Relaxed structures from a DFT study of Ru on Al's site in GaAl7N8 (Cm)

They can include metastable forms and reference structures, such as a clean host or a free molecule. Learned potentials proposed many of the starting structures, and made any amorphous part.

A periodic cell (Al27Ga4N32Ru, charge +2, net moment 1 μB), relaxed in DD-RSH-CAM:
64
Lattice="-5.0094 -6.2314 -5.3961 5.0094 -6.2314 5.3961 -5.0098 -6.2314 5.3975" pbc="T T T"
Al -5.016 -7.799 -2.69
N -4.386 -9.352 -1.836
Al -2.48 -9.366 -1.799
Al -2.546 -6.296 -1.763
N -4.427 -6.241 -1.794
N -1.953 -12.463 0.009
N -1.899 -9.359 0.014
N -6.986 -9.33 -0.006
Ga -4.921 -9.33 -0.009
Al -5.006 -6.231 0.015
N -1.954 -6.238 0.004
Ga -0.003 -6.226 0.002
N -1.9 -3.127 0.009
Al 0.007 -3.13 0.009
Ru -7.417 -10.886 0.893
N -4.429 -10.937 0.924
Al -2.5 -10.909 0.915
N 0.666 -10.881 0.924
N -4.395 -7.762 0.928
Al -2.492 -7.795 0.917
N 0.607 -7.823 0.927
Al -2.508 -4.681 0.902
N 0.613 -4.648 0.927
N 0.601 -1.594 0.928
N -6.912 -14.027 2.71
Al -5.009 -14.016 2.701
N -1.901 -14.031 2.709
N -6.898 -10.933 2.717
Al -4.937 -10.911 2.726
N -1.892 -10.906 2.701
Al 0 -10.904 2.748
Al -5.004 -7.798 2.706
N -1.895 -7.799 2.712
Al 0.002 -7.796 2.709
N -1.898 -4.678 2.706
Al 0.008 -4.68 2.701
Al -2.546 -15.584 3.517
Al -2.51 -6.241 3.54
N -4.425 -15.583 3.596
N -4.383 -12.47 3.565
Al -2.485 -12.47 3.601
N -4.414 -9.351 3.604
N 0.627 -9.35 3.566
Al -2.508 -9.35 3.601
Al 2.5 -9.303 3.636
N -4.386 -6.237 3.56
N 0.597 -6.238 3.598
Al 2.502 -6.226 3.597
Al -5.015 -15.545 5.38
N -1.903 -12.468 5.401
N -1.952 -9.352 5.397
Ga -0.001 -9.358 5.409
Ga -5.022 -6.271 5.373
N -1.891 -6.257 5.416
Al 0.08 -6.255 5.392
Al -2.533 -13.95 6.348
Al -2.506 -10.91 6.308
N 0.613 -10.942 6.324
Al -2.536 -7.853 6.34
N 0.618 -7.768 6.323
Al 2.513 -7.799 6.308
N -1.897 -14.022 8.108
N -1.9 -10.916 8.101
Al -0.007 -10.915 8.094

A periodic cell (Al27Ga4N32Ru, charge +1), relaxed in DD-RSH-CAM:
64
Lattice="-5.0094 -6.2314 -5.3961 5.0094 -6.2314 5.3961 -5.0098 -6.2314 5.3975" pbc="T T T"
Al -5.008 -7.798 -2.692
N -4.376 -9.351 -1.841
Al -2.48 -9.359 -1.8
Al -2.534 -6.273 -1.766
N -4.423 -6.239 -1.792
N -1.963 -12.465 0.005
N -1.907 -9.357 0.009
N -6.946 -9.298 -0.025
Ga -4.969 -9.322 -0.015
Al -5.003 -6.232 0.015
N -1.952 -6.237 0.011
Ga -0.002 -6.233 0.004
N -1.9 -3.121 0.017
Al 0.007 -3.124 0.01
Ga -0.009 -0.018 -0.008
Ru -7.401 -10.916 0.912
N -4.449 -10.938 0.924
Al -2.513 -10.908 0.91
N 0.616 -10.878 0.923
N -4.388 -7.758 0.93
Al -2.495 -7.798 0.913
N 0.609 -7.825 0.925
Al -2.504 -4.677 0.91
N 0.612 -4.648 0.926
N 0.606 -1.593 0.926
N -6.909 -14.02 2.707
Al -5.006 -14.017 2.703
N -1.895 -14.026 2.705
Al -4.961 -10.911 2.733
N -1.9 -10.906 2.7
Al 0.001 -10.908 2.721
Al -5.006 -7.797 2.705
N -1.894 -7.805 2.704
Al 0.003 -7.797 2.703
N -1.899 -4.675 2.71
Al 0.007 -4.677 2.704
N -6.888 -10.913 2.774
N -4.424 -15.582 3.596
Al -2.534 -15.576 3.552
N -4.377 -12.472 3.568
Al -2.482 -12.469 3.601
Al -2.507 -9.352 3.599
N 0.621 -9.351 3.566
N -4.41 -9.348 3.606
Al 2.503 -9.316 3.634
N -4.391 -6.238 3.56
Al -2.508 -6.247 3.553
N 0.599 -6.238 3.593
Al 2.502 -6.23 3.594
Al -5.008 -15.569 5.393
N -1.901 -12.463 5.403
N -1.952 -9.359 5.398
Ga -0.001 -9.358 5.407
N -1.883 -6.296 5.371
Al 0.053 -6.26 5.388
Al -2.523 -13.979 6.324
Al -2.505 -10.913 6.309
N 0.616 -10.941 6.324
Al -2.524 -7.838 6.324
N 0.62 -7.77 6.324
Al 2.512 -7.796 6.31
N -1.899 -14.024 8.104
N -1.897 -10.915 8.1
Al -0.001 -10.913 8.098

A periodic cell (Al27Ga4N32Ru, net moment 1 μB), relaxed in DD-RSH-CAM:
64
Lattice="-5.0094 -6.2314 -5.3961 5.0094 -6.2314 5.3961 -5.0098 -6.2314 5.3975" pbc="T T T"
Al -5.008 -7.789 -2.702
N -4.371 -9.347 -1.856
Al -2.48 -9.35 -1.811
N -4.43 -6.237 -1.788
Al -2.532 -6.256 -1.748
N -6.945 -9.25 -0.105
N -1.968 -12.452 -0.007
N -1.913 -9.357 -0.001
Ga -5.008 -9.315 -0.034
N -1.957 -6.254 0.035
Al -5.007 -6.229 0.014
Ga -0.009 -6.237 0.001
N -1.903 -3.093 0.039
Al 0.002 -3.108 0.009
N -4.49 -10.933 0.931
Al -2.531 -10.903 0.906
N 0.603 -10.87 0.93
N -4.395 -7.758 0.925
Al -2.503 -7.808 0.913
N 0.61 -7.825 0.919
Al -2.5 -4.672 0.902
N 0.606 -4.642 0.915
N 0.61 -1.58 0.918
Ru -7.354 -10.904 0.957
N -6.912 -14.007 2.7
Al -5.01 -14.007 2.698
N -1.895 -14.009 2.686
N -1.908 -10.9 2.697
Al 0.007 -10.902 2.707
Al -5.01 -7.795 2.701
N -1.896 -7.808 2.689
Al 0.001 -7.794 2.696
N -1.898 -4.67 2.69
Al 0.003 -4.671 2.694
Al -4.996 -10.906 2.764
N -6.871 -10.913 2.935
Al -2.531 -15.57 3.543
N -4.398 -6.232 3.547
N -4.432 -15.576 3.582
N -4.369 -12.472 3.571
Al -2.478 -12.465 3.6
N -4.403 -9.335 3.61
Al -2.505 -9.344 3.599
N 0.614 -9.342 3.57
Al -2.504 -6.239 3.553
N 0.605 -6.231 3.579
Al 2.503 -6.228 3.582
Al 2.505 -9.325 3.651
N -1.876 -6.329 5.3
Ga -5.005 -18.682 5.392
Al -4.997 -15.582 5.393
N -1.902 -12.452 5.404
N -1.956 -9.358 5.4
Ga -0.007 -9.348 5.405
Al 0.014 -6.257 5.369
Al -2.515 -14 6.298
Al -2.51 -10.907 6.301
N 0.616 -10.935 6.317
Al -2.514 -7.802 6.298
N 0.615 -7.757 6.319
Al 2.506 -7.774 6.306
N -1.903 -14.028 8.096
N -1.898 -10.909 8.09
Al -0.001 -10.908 8.091

A periodic cell (Al27Ga4N32Ru, charge -1, net moment 2 μB), relaxed in DD-RSH-CAM:
64
Lattice="-5.0094 -6.2314 -5.3961 5.0094 -6.2314 5.3961 -5.0098 -6.2314 5.3975" pbc="T T T"
Al -5.008 -7.788 -2.704
N -4.37 -9.348 -1.858
Al -2.482 -9.351 -1.809
N -4.431 -6.237 -1.788
Al -2.523 -6.248 -1.764
Al -2.495 -3.112 -1.768
N -6.93 -9.13 -0.143
N -1.923 -9.354 -0.005
Ga -5.033 -9.305 -0.033
N -1.962 -6.259 0.039
Ga -0.016 -6.236 -0.002
N -1.905 -3.091 0.038
Al -0.003 -3.107 0.007
Ru -7.381 -10.873 0.931
N -4.492 -10.933 0.925
Al -2.533 -10.902 0.906
N 0.547 -10.858 0.925
N -4.392 -7.752 0.929
Al -2.507 -7.81 0.91
N 0.606 -7.816 0.922
Al -2.496 -4.672 0.902
N 0.601 -4.641 0.918
N 0.611 -1.585 0.919
N -6.908 -14.02 2.706
Al -5.008 -14.009 2.699
N -1.89 -13.997 2.668
N -1.915 -10.901 2.701
Al 0.007 -10.899 2.699
Al -5.007 -7.794 2.703
N -1.896 -7.822 2.673
Al -0.002 -7.795 2.697
N -1.899 -4.671 2.697
Al -0.001 -4.672 2.7
Al -5.013 -10.911 2.76
N -6.849 -10.923 2.986
N -4.429 -15.575 3.583
Al -2.522 -15.554 3.551
N -4.362 -12.477 3.572
Al -2.473 -12.467 3.606
N -4.4 -9.335 3.61
Al -2.503 -9.345 3.605
N 0.614 -9.341 3.572
Al -2.489 -6.257 3.575
N -4.391 -6.234 3.55
N 0.61 -6.23 3.577
Al 2.503 -6.23 3.587
N -1.841 -6.455 5.268
Ga -4.998 -18.676 5.399
Al -5 -15.578 5.398
Al -0.001 -12.458 5.411
N -1.903 -12.43 5.413
N -1.959 -9.383 5.408
Ga -0.012 -9.347 5.407
Al -0.01 -6.272 5.373
N 3.039 -6.22 5.387
Al -2.512 -13.992 6.299
Al -2.513 -10.909 6.308
N 0.621 -10.935 6.32
Al -2.504 -7.807 6.293
N 0.627 -7.764 6.326
Al 2.51 -7.773 6.3
N -1.898 -14.018 8.103
N -1.894 -10.911 8.095
Al 0.007 -10.909 8.096

A periodic cell (Al27Ga4N32Ru, charge -2, net moment 3 μB), relaxed in DD-RSH-CAM:
64
Lattice="-5.0094 -6.2314 -5.3961 5.0094 -6.2314 5.3961 -5.0098 -6.2314 5.3975" pbc="T T T"
Al -5.003 -7.785 -2.698
N -4.373 -9.349 -1.868
Al -7.504 -9.333 -1.803
Al -2.495 -9.334 -1.82
N -4.421 -6.234 -1.781
Al -2.499 -6.212 -1.8
Al -2.47 -3.126 -1.787
N -6.874 -9.161 -0.117
Ga -5.001 -9.358 -0.001
N -1.95 -9.291 -0.042
Al -0.034 -9.325 -0.014
Al -5.008 -6.235 0.018
N -1.961 -6.243 0.028
Ga -0.014 -6.234 -0.007
N -1.901 -3.097 0.038
Al 0.001 -3.112 0.002
Ru -7.697 -10.95 0.929
N -4.334 -10.936 0.924
Al -2.368 -10.898 0.909
N 0.119 -10.859 0.922
Al -2.518 -7.791 0.901
N 0.617 -7.818 0.915
N -4.392 -7.748 0.935
Al -2.496 -4.669 0.901
N 0.61 -4.643 0.914
N 0.62 -1.592 0.92
N -6.897 -14.012 2.699
Al -5 -14.012 2.7
N -1.885 -13.999 2.677
Al -4.973 -10.907 2.711
Al -0.029 -10.901 2.724
Al -5.002 -7.788 2.702
N -1.89 -7.82 2.667
Al 0.004 -7.798 2.693
N -1.892 -4.669 2.69
Al 0.004 -4.67 2.694
N -1.941 -10.899 2.777
N -6.786 -10.904 2.964
N -4.375 -6.233 3.55
N -4.414 -15.573 3.589
N -4.361 -12.485 3.574
Al -2.482 -12.471 3.622
N -4.396 -9.319 3.612
Al -2.51 -9.335 3.62
N 0.626 -9.343 3.575
Al -2.462 -6.248 3.591
N 0.614 -6.228 3.559
Al 2.498 -6.237 3.578
N -1.777 -6.449 5.26
N -1.901 -12.438 5.426
N -1.956 -9.37 5.421
Ga -0.011 -9.337 5.407
N 3.019 -6.271 5.358
Ga -5.021 -6.245 5.384
Al 0.039 -6.234 5.391
Al -2.489 -14.03 6.293
Al -2.504 -10.906 6.309
N 0.619 -10.933 6.322
Al -2.484 -7.767 6.29
N 0.632 -7.77 6.333
Al 2.506 -7.784 6.303
N -1.89 -14.017 8.099
N -1.886 -10.906 8.099
Al 0.017 -10.905 8.104

A periodic cell (Al27Ga4N32Ru, charge -3, net moment 2 μB), relaxed in DD-RSH-CAM:
64
Lattice="-5.0094 -6.2314 -5.3961 5.0094 -6.2314 5.3961 -5.0098 -6.2314 5.3975" pbc="T T T"
Al -5.013 -7.799 -2.701
N -4.373 -9.359 -1.878
Al -2.514 -6.183 -1.872
Al -7.508 -9.36 -1.777
Al -2.498 -9.321 -1.839
N -4.44 -6.251 -1.766
Al -2.471 -3.15 -1.835
N -6.854 -9.208 -0.1
N -1.954 -9.249 -0.075
Al -4.94 -12.446 -0.008
Ga -4.987 -9.386 -0.001
Al -0.035 -9.293 -0.037
Al -5.019 -6.248 0.021
N -1.975 -6.227 -0.01
Ga -0.028 -6.228 -0.027
N -1.909 -3.112 0.007
Ru -8.078 -11.001 0.88
N -4.265 -10.938 0.913
Al -2.229 -10.893 0.904
N -0.103 -10.818 0.94
N -4.391 -7.758 0.924
Al -2.522 -7.774 0.885
N 0.612 -7.798 0.904
Al -2.506 -4.669 0.882
N 0.608 -4.652 0.898
N 0.6 -1.647 0.918
N -6.898 -14.004 2.682
Al -5.004 -14.005 2.679
N -1.894 -14.015 2.678
Al -4.956 -10.909 2.673
Al -5.006 -7.802 2.681
N -1.892 -7.804 2.662
Al 0.003 -7.793 2.688
N -1.892 -4.668 2.668
Al 0.005 -4.674 2.68
N -1.944 -10.898 2.822
Al -0.024 -10.9 2.756
N -6.765 -10.9 2.882
N -4.382 -6.25 3.499
N 0.631 -6.225 3.545
N -4.422 -15.565 3.563
N -4.362 -12.489 3.562
Al -2.485 -12.479 3.624
N -4.394 -9.322 3.599
Al -2.51 -9.324 3.622
N 0.621 -9.33 3.588
Al -2.467 -6.218 3.618
Al 2.514 -6.245 3.57
N -1.735 -6.402 5.267
N 3.058 -6.295 5.336
N -1.909 -12.452 5.432
Al -5.02 -9.363 5.379
N -1.964 -9.343 5.428
Ga -0.02 -9.318 5.41
Ga -4.947 -6.258 5.374
Al -2.49 -14.068 6.283
Al -2.507 -10.9 6.298
N 0.608 -10.93 6.31
N 0.65 -7.762 6.326
Al 2.524 -7.79 6.287
Al -2.503 -7.698 6.285
N -1.892 -14.026 8.082
N -1.887 -10.903 8.089
Al 0.012 -10.907 8.093

A periodic cell (Al27Ga4N32Ru, charge -4, net moment 1 μB), relaxed in DD-RSH-CAM:
64
Lattice="-5.0094 -6.2314 -5.3961 5.0094 -6.2314 5.3961 -5.0098 -6.2314 5.3975" pbc="T T T"
Al -5.043 -7.821 -2.695
Al -2.585 -6.163 -2.001
N -4.392 -9.379 -1.869
Al -7.533 -9.375 -1.768
Al -2.514 -9.317 -1.837
Al -2.471 -3.143 -1.824
N -4.502 -6.289 -1.728
N -6.887 -9.179 -0.1
N -1.971 -9.234 -0.081
Ga -9.856 -12.453 0.025
Ga -5.016 -9.394 0.007
N -2.008 -6.223 -0.043
Ga -0.064 -6.233 -0.05
Al -0.03 -3.157 -0.027
N -1.926 -3.118 0.007
Ru -7.997 -11.144 0.924
N -4.252 -10.934 0.911
Al -2.185 -10.882 0.903
N -0.109 -10.755 0.93
N -4.41 -7.769 0.932
Al -2.538 -7.761 0.876
N 0.601 -7.796 0.895
Al -2.523 -4.678 0.869
N 0.592 -4.672 0.893
N 0.541 -1.708 0.929
N -6.892 -14.023 2.688
Al -5.01 -14.007 2.666
N -1.917 -14.025 2.686
Al -4.929 -10.907 2.674
Al 0.018 -10.945 2.72
Al -5.014 -7.812 2.687
N -1.902 -7.79 2.661
Al -0.009 -7.8 2.681
N -1.902 -4.668 2.659
Al -0.006 -4.688 2.676
N -1.936 -10.901 2.828
N -6.721 -10.869 2.909
N -4.407 -6.259 3.481
N 0.644 -6.235 3.537
N -4.437 -15.565 3.553
N -4.358 -12.496 3.555
Al -2.479 -12.48 3.629
N -4.384 -9.324 3.601
Al -2.499 -9.317 3.627
N 0.624 -9.343 3.576
Al 2.529 -6.242 3.582
Al -2.497 -6.186 3.65
Al -5.051 -15.515 5.342
N -1.684 -6.408 5.252
N 3.08 -6.289 5.343
Al -0.033 -12.485 5.438
N -1.929 -12.435 5.448
N -1.982 -9.313 5.437
Ga -0.041 -9.312 5.404
Al 0.106 -6.218 5.385
Al -2.506 -14.044 6.286
Al -2.522 -10.877 6.298
N 0.591 -10.928 6.311
N 0.667 -7.768 6.319
Al 2.543 -7.785 6.287
Al -2.572 -7.597 6.326
N -1.901 -14.026 8.084
N -1.901 -10.899 8.09
Al -0.003 -10.911 8.094

A periodic cell (Al27Ga4N32Ru, charge -1, net moment 4 μB), relaxed in DD-RSH-CAM:
64
Lattice="-5.0094 -6.2314 -5.3961 5.0094 -6.2314 5.3961 -5.0098 -6.2314 5.3975" pbc="T T T"
Al -5.003 -7.783 -2.702
N -4.38 -9.346 -1.859
Al -2.497 -9.343 -1.815
N -4.422 -6.226 -1.792
Al -2.507 -6.234 -1.769
Al -2.473 -3.118 -1.772
N -6.911 -9.171 -0.107
Ga -5.011 -9.341 -0.009
N -1.947 -9.321 -0.022
Al -0.044 -9.321 -0.017
Al -5.007 -6.229 0.013
N -1.959 -6.247 0.036
Ga -0.01 -6.231 -0.003
N -1.899 -3.1 0.037
Al 0.004 -3.109 0.004
Ru -7.557 -10.933 0.944
N -4.385 -10.935 0.923
Al -2.467 -10.899 0.904
N 0.328 -10.855 0.909
N -4.396 -7.75 0.93
Al -2.516 -7.797 0.911
N 0.612 -7.819 0.915
Al -2.495 -4.671 0.909
N 0.609 -4.64 0.917
N 0.617 -1.581 0.916
N -6.906 -14.014 2.703
Al -5.005 -14.012 2.698
N -1.887 -13.998 2.676
Al -4.969 -10.906 2.729
N -1.934 -10.899 2.732
Al -0.033 -10.896 2.712
Al -5.002 -7.788 2.702
N -1.89 -7.818 2.678
Al 0.006 -7.797 2.693
N -1.896 -4.67 2.702
Al 0.002 -4.67 2.696
N -6.802 -10.919 2.945
N -4.421 -15.572 3.589
Al -2.506 -15.556 3.573
N -4.363 -12.481 3.572
Al -2.481 -12.468 3.611
N -4.396 -9.325 3.61
Al -2.507 -9.34 3.611
N 0.629 -9.348 3.565
Al -2.47 -6.254 3.585
N -4.378 -6.231 3.555
N 0.61 -6.23 3.567
Al 2.497 -6.234 3.579
N -1.804 -6.427 5.292
N -1.9 -12.435 5.414
N -1.952 -9.376 5.409
Ga -0.004 -9.346 5.403
Al 0.035 -6.248 5.383
N 3.02 -6.246 5.373
Ga 4.978 -6.238 5.378
Al -2.498 -14.001 6.297
Al -2.505 -10.908 6.308
N 0.621 -10.935 6.322
Al -2.492 -7.802 6.292
N 0.628 -7.77 6.327
Al 2.506 -7.784 6.304
N -1.893 -14.02 8.101
N -1.89 -10.908 8.099
Al 0.012 -10.905 8.1

A periodic cell (Al27Ga4N32Ru, charge -1, net moment 4 μB), relaxed in HSE06:
64
Lattice="-5.0094 -6.2314 -5.3961 5.0094 -6.2314 5.3961 -5.0098 -6.2314 5.3975" pbc="T T T"
Al -5.006 -7.785 -2.701
N -4.381 -9.348 -1.855
Al -2.496 -9.344 -1.814
N -4.428 -6.23 -1.789
Al -2.515 -6.234 -1.78
Al -2.481 -3.12 -1.783
N -6.909 -9.183 -0.102
Ga -5.009 -9.346 -0.007
N -1.938 -9.322 -0.021
Al -0.034 -9.32 -0.016
Al -5.009 -6.231 0.015
N -1.96 -6.249 0.027
Ga -0.014 -6.23 -0.005
N -1.901 -3.1 0.027
Al 0.002 -3.11 0.002
Ru -7.554 -10.932 0.939
N -4.374 -10.933 0.921
Al -2.457 -10.898 0.909
N 0.345 -10.857 0.909
N -4.396 -7.756 0.928
Al -2.514 -7.798 0.911
N 0.609 -7.811 0.915
Al -2.496 -4.67 0.901
N 0.607 -4.642 0.914
N 0.612 -1.583 0.916
N -6.906 -14.016 2.705
Al -5.006 -14.012 2.697
N -1.891 -14.005 2.681
Al -4.969 -10.905 2.721
N -1.927 -10.9 2.738
Al -0.023 -10.896 2.713
Al -5.003 -7.789 2.701
N -1.892 -7.811 2.682
Al 0.005 -7.794 2.695
N -1.897 -4.671 2.695
Al 0.001 -4.67 2.695
N -6.805 -10.92 2.931
N -4.423 -15.571 3.587
Al -2.51 -15.565 3.574
N -4.365 -12.48 3.572
Al -2.48 -12.471 3.614
N -4.396 -9.326 3.608
Al -2.506 -9.337 3.612
N 0.622 -9.344 3.572
N -4.382 -6.232 3.555
Al -2.476 -6.246 3.59
N 0.61 -6.227 3.569
Al 2.499 -6.233 3.58
N -1.804 -6.415 5.298
N -1.902 -12.441 5.419
N -1.953 -9.37 5.414
Ga -0.008 -9.343 5.406
Al 0.038 -6.242 5.385
N 3.028 -6.245 5.375
Ga 4.987 -6.237 5.38
Al -2.501 -14.009 6.303
Al -2.506 -10.908 6.309
N 0.619 -10.932 6.319
Al -2.499 -7.793 6.297
N 0.629 -7.769 6.325
Al 2.509 -7.785 6.303
N -1.893 -14.02 8.103
N -1.891 -10.908 8.1
Al 0.011 -10.905 8.099
